Relaxed crystal structures

In2(CN2)3 (R-3c), relaxed in r2SCAN:
{"group": "R-3c", "cell": {"a": 6.094, "c": 28.914}, "sites": [["In", "12c", 0, 0, 0.1638], ["C", "18e", 0.303, 0, 0.25], ["N", "36f", 0.0047, 0.3987, 0.9574]]}

LaHo3S6 (P21/m), relaxed in r2SCAN:
{"group": "P2_1/m", "cell": {"a": 11.066, "b": 3.997, "c": 11.337, "beta": 108.82}, "sites": [["La", "2e", 0.0512, 0.25, 0.1955], ["Ho", "2e", 0.1613, 0.25, 0.588], ["Ho", "2e", 0.4451, 0.25, 0.3334], ["Ho", "2e", 0.6788, 0.25, 0.0012], ["S", "2e", 0.1211, 0.25, 0.9632], ["S", "2e", 0.393, 0.25, 0.5563], ["S", "2e", 0.478, 0.25, 0.111], ["S", "2e", 0.7298, 0.25, 0.7702], ["S", "2e", 0.8017, 0.25, 0.2513], ["S", "2e", 0.9178, 0.25, 0.5916]]}

MgZn4S5 (P3m1), relaxed in r2SCAN:
{"group": "P3m1", "cell": {"a": 3.844, "c": 31.549}, "sites": [["Mg", "1a", 0, 0, 0], ["Mg", "1a", 0, 0, 0.2048], ["Zn", "1a", 0, 0, 0.4055], ["Zn", "1a", 0, 0, 0.6023], ["Zn", "1a", 0, 0, 0.7991], ["Zn", "1b", "1/3", "2/3", 0.1022], ["Zn", "1b", "1/3", "2/3", 0.3071], ["Zn", "1b", "1/3", "2/3", 0.5039], ["Zn", "1b", "1/3", "2/3", 0.7007], ["Zn", "1b", "1/3", "2/3", 0.8974], ["S", "1a", 0, 0, 0.1269], ["S", "1a", 0, 0, 0.3313], ["S", "1a", 0, 0, 0.5281], ["S", "1a", 0, 0, 0.725], ["S", "1a", 0, 0, 0.9221], ["S", "1b", "1/3", "2/3", 0.0283], ["S", "1b", "1/3", "2/3", 0.2331], ["S", "1b", "1/3", "2/3", 0.4297], ["S", "1b", "1/3", "2/3", 0.6266], ["S", "1b", "1/3", "2/3", 0.8233]]}

MgZn4S5 (I-4), relaxed in r2SCAN:
{"group": "I-4", "cell": {"a": 8.604, "c": 5.448}, "sites": [["Mg", "2a", 0, 0, 0], ["Zn", "8g", 0.4006, 0.1975, 0.0009], ["S", "2c", 0, 0.5, 0.25], ["S", "8g", 0.2055, 0.1038, 0.2599]]}
